Relaxed point defects in La2YPt2 (R-3)

Each is one defect in a periodic cell, named by the atoms that it adds and removes. Nearby atoms may have rearranged, and its site needn't be the most stable one. Unless it was free, the lattice is the bulk crystal's, which may come from another functional.

One interstitial H atom (HLa18Pt18Y9), relaxed in r2SCAN with the lattice free:
46
Lattice="-8.967 0 0 4.4835 7.7657 0 0 0 -17.276" pbc="T T T"
Y -4.486 2.586 -16.808
Pt 1.658 3.191 -16.056
Pt -2.551 4.729 -16.056
Pt 0.885 7.605 -16.056
La -1.058 2.046 -15.713
La 3.234 5.826 -15.713
La -2.186 7.653 -15.713
Y -0.003 5.175 -14.415
La -3.444 0.539 -13.118
La -6.781 2.707 -13.118
La -3.235 4.513 -13.118
Pt -0.892 2.735 -12.762
Pt 2.555 5.625 -12.762
Pt -1.671 7.165 -12.762
Y 4.481 7.764 -12.009
H -4.486 2.586 -11.532
Y -0.003 5.175 -11.055
Pt 0.886 2.438 -10.301
Pt -2.818 5.773 -10.301
Pt 1.923 7.314 -10.301
La -5.738 0.66 -9.946
La -2.192 2.466 -9.946
La -5.529 4.634 -9.946
Y 4.481 7.764 -8.649
La 1.052 3.127 -7.35
La -2.304 5.285 -7.35
La 1.243 7.112 -7.35
Pt -6.422 0.444 -7.008
Pt -1.663 1.982 -7.008
Pt -5.374 5.334 -7.008
Y -4.486 2.586 -6.256
Y 4.481 7.764 -5.283
Pt -2.82 0.604 -4.542
Pt -7.037 2.135 -4.542
Pt -3.603 5.021 -4.542
La -1.252 3.242 -4.194
La 2.295 5.06 -4.194
La -1.052 7.223 -4.194
Y -4.486 2.586 -2.894
La -2.301 0.113 -1.594
La -7.721 1.931 -1.594
La -3.437 5.716 -1.594
Pt -5.37 0.152 -1.246
Pt -1.936 3.038 -1.246
Pt -6.153 4.569 -1.246
Y -0.003 5.175 -0.505
